Relaxed structures: I4/mmm In(101) on Pnma PtSi(011)

4 cells of In(101) on 1 of PtSi(011), with [1-3-1] along [100]; the film is strained by +4.5% and −2.2% in the plane and −1.5% along its normal. The learned potential PET-MAD placed the film on the substrate, for up to three pairs of terminations. DFT then relaxed up to 6 Å on each side of the interface, with the rest of the substrate held and the rest of the film rigid, and the same atoms of each slab alone.

The slab of Pnma PtSi(011) alone (16 Pt and 16 Si atoms), relaxed in r2SCAN+rVV10:
32
Lattice="5.6106 0 0 0 6.9418 0 0 0 24" pbc="T T F"
Si 4.641 3.049 6.54
Si 3.775 6.523 6.545
Pt 2.801 1.65 7.353
Pt 5.607 5.12 7.357
Pt 5.565 1.035 7.591
Pt 2.845 4.506 7.587
Si 1.015 3.086 8.318
Si 1.785 6.557 8.322
Si 3.838 1.318 9.47
Si 4.578 4.788 9.473
Pt 2.805 3.368 10.34
Pt 5.609 6.839 10.342
Pt 0.022 2.785 10.604
Pt 2.782 6.256 10.602
Si 1.81 1.371 11.477
Si 0.995 4.842 11.477
Si 3.808 3.129 12.553
Si 4.608 6.6 12.555
Pt 5.565 1.709 13.409
Pt 2.851 5.179 13.407
Pt 2.776 1.134 13.644
Pt 0.03 4.605 13.645
Si 1.748 3.167 14.537
Si 1.058 6.638 14.537
Si 4.607 1.381 15.734
Si 3.812 4.852 15.733
Pt 0.038 3.436 16.414
Pt 2.769 6.907 16.412
Pt 2.781 2.801 16.615
Pt 0.027 6.271 16.616
Si 1.006 1.386 17.566
Si 1.802 4.857 17.566

The strained slab of I4/mmm In(101) alone (20 In atoms), relaxed in r2SCAN+rVV10:
20
Lattice="5.6106 0 0 0 6.9418 0 0 0 24" pbc="T T F"
In 1.675 1.44 6.563
In 4.48 3.173 6.564
In 1.675 4.908 6.564
In 4.481 6.643 6.564
In 3.657 1.443 9.297
In 0.851 3.179 9.297
In 3.657 4.915 9.298
In 0.853 6.651 9.297
In 5.517 1.454 11.988
In 2.712 3.189 11.988
In 5.517 4.925 11.988
In 2.712 6.66 11.988
In 1.792 1.425 14.579
In 4.597 3.161 14.579
In 1.792 4.896 14.579
In 4.597 6.632 14.579
In 3.697 1.418 17.266
In 0.892 3.153 17.266
In 3.697 4.889 17.266
In 0.892 6.624 17.266
